Relaxed structures: K2CdSiTe4

The Si and Cd atoms of K2CdSiTe4 were arranged in different patterns on the sites that they share. All patterns used one cell of 24 atoms with 6 of these sites, and the atoms and the lattice relaxed.

K2CdSiTe4 (I-42m), I-42m order with 100% unlike pairs, relaxed in HSE06:
{"group": "I-42m", "cell": {"a": 8.669, "c": 7.242}, "sites": [["Cd", "2a", 0, 0, 0], ["K", "4c", 0, 0.5, 0], ["Si", "2b", 0, 0, 0.5], ["Te", "8i", 0.163, 0.163, 0.7153]]}

K2CdSiTe4 (I-42m), I-42m order with 100% unlike pairs, relaxed in PBEsol:
{"group": "I-42m", "cell": {"a": 8.467, "c": 7.119}, "sites": [["Cd", "2a", 0, 0, 0], ["K", "4c", 0, 0.5, 0], ["Si", "2b", 0, 0, 0.5], ["Te", "8i", 0.1684, 0.1684, 0.2815]]}

K2CdSiTe4 (I-42m), I-42m order with 100% unlike pairs, relaxed in r2SCAN:
{"group": "I-42m", "cell": {"a": 8.631, "c": 7.233}, "sites": [["Cd", "2a", 0, 0, 0], ["K", "4c", 0, 0.5, 0], ["Si", "2b", 0, 0, 0.5], ["Te", "8i", 0.1647, 0.1647, 0.7163]]}

K2CdSiTe4 (Fmm2), relaxed in PBEsol:
{"group": "Fmm2", "cell": {"a": 11.945, "b": 12.016, "c": 21.123}, "sites": [["Cd", "4a", 0, 0, 0.1643], ["Cd", "4a", 0, 0, 0.5079], ["Cd", "4a", 0, 0, 0.6612], ["K", "8b", 0.25, 0.25, 0.1669], ["K", "8b", 0.25, 0.25, 0.3346], ["K", "8b", 0.25, 0.25, 0.4989], ["Si", "4a", 0, 0, 0.3365], ["Si", "4a", 0, 0, 0.8308], ["Si", "4a", 0, 0, 0.9991], ["Te", "8c", 0, 0.1577, 0.9155], ["Te", "8c", 0, 0.1663, 0.2608], ["Te", "8c", 0, 0.1923, 0.5842], ["Te", "8d", 0.1669, 0, 0.4111], ["Te", "8d", 0.1684, 0, 0.759], ["Te", "8d", 0.1711, 0, 0.0691]]}

K2CdSiTe4 (Fmm2), relaxed in r2SCAN:
{"group": "Fmm2", "cell": {"a": 12.185, "b": 12.276, "c": 21.481}, "sites": [["Cd", "4a", 0, 0, 0.1644], ["Cd", "4a", 0, 0, 0.5072], ["Cd", "4a", 0, 0, 0.662], ["K", "8b", 0.25, 0.25, 0.1668], ["K", "8b", 0.25, 0.25, 0.3346], ["K", "8b", 0.25, 0.25, 0.4993], ["Si", "4a", 0, 0, 0.3362], ["Si", "4a", 0, 0, 0.8311], ["Si", "4a", 0, 0, 0.9985], ["Te", "8c", 0, 0.1533, 0.9154], ["Te", "8c", 0, 0.1623, 0.2611], ["Te", "8c", 0, 0.187, 0.5848], ["Te", "8d", 0.163, 0, 0.41], ["Te", "8d", 0.1645, 0, 0.7603], ["Te", "8d", 0.1665, 0, 0.0681]]}

K2CdSiTe4 (I-42m), I-42m order with 33% unlike pairs, relaxed in HSE06:
{"group": "I-42m", "cell": {"a": 8.697, "c": 21.318}, "sites": [["Cd", "2b", 0, 0, 0.5], ["Cd", "4e", 0, 0, 0.3385], ["K", "4c", 0, 0.5, 0], ["K", "8h", 0, 0.5, 0.1648], ["Si", "2a", 0, 0, 0], ["Si", "4e", 0, 0, 0.1652], ["Te", "8i", 0.1532, 0.1532, 0.9198], ["Te", "8i", 0.1609, 0.1609, 0.2372], ["Te", "8i", 0.184, 0.184, 0.581]]}

K2CdSiTe4 (I-42m), I-42m order with 33% unlike pairs, relaxed in PBEsol:
{"group": "I-42m", "cell": {"a": 8.493, "c": 20.811}, "sites": [["Cd", "2b", 0, 0, 0.5], ["Cd", "4e", 0, 0, 0.3413], ["K", "4c", 0, 0.5, 0], ["K", "8h", 0, 0.5, 0.1654], ["Si", "2a", 0, 0, 0], ["Si", "4e", 0, 0, 0.1672], ["Te", "8i", 0.1604, 0.1604, 0.9193], ["Te", "8i", 0.1667, 0.1667, 0.2412], ["Te", "8i", 0.1914, 0.1914, 0.5792]]}

K2CdSiTe4 (I-42m), I-42m order with 33% unlike pairs, relaxed in r2SCAN:
{"group": "I-42m", "cell": {"a": 8.666, "c": 21.244}, "sites": [["Cd", "2b", 0, 0, 0.5], ["Cd", "4e", 0, 0, 0.34], ["K", "4c", 0, 0.5, 0], ["K", "8h", 0, 0.5, 0.1649], ["Si", "2a", 0, 0, 0], ["Si", "4e", 0, 0, 0.1666], ["Te", "8i", 0.1554, 0.1554, 0.9194], ["Te", "8i", 0.1626, 0.1626, 0.2391], ["Te", "8i", 0.1856, 0.1856, 0.5802]]}
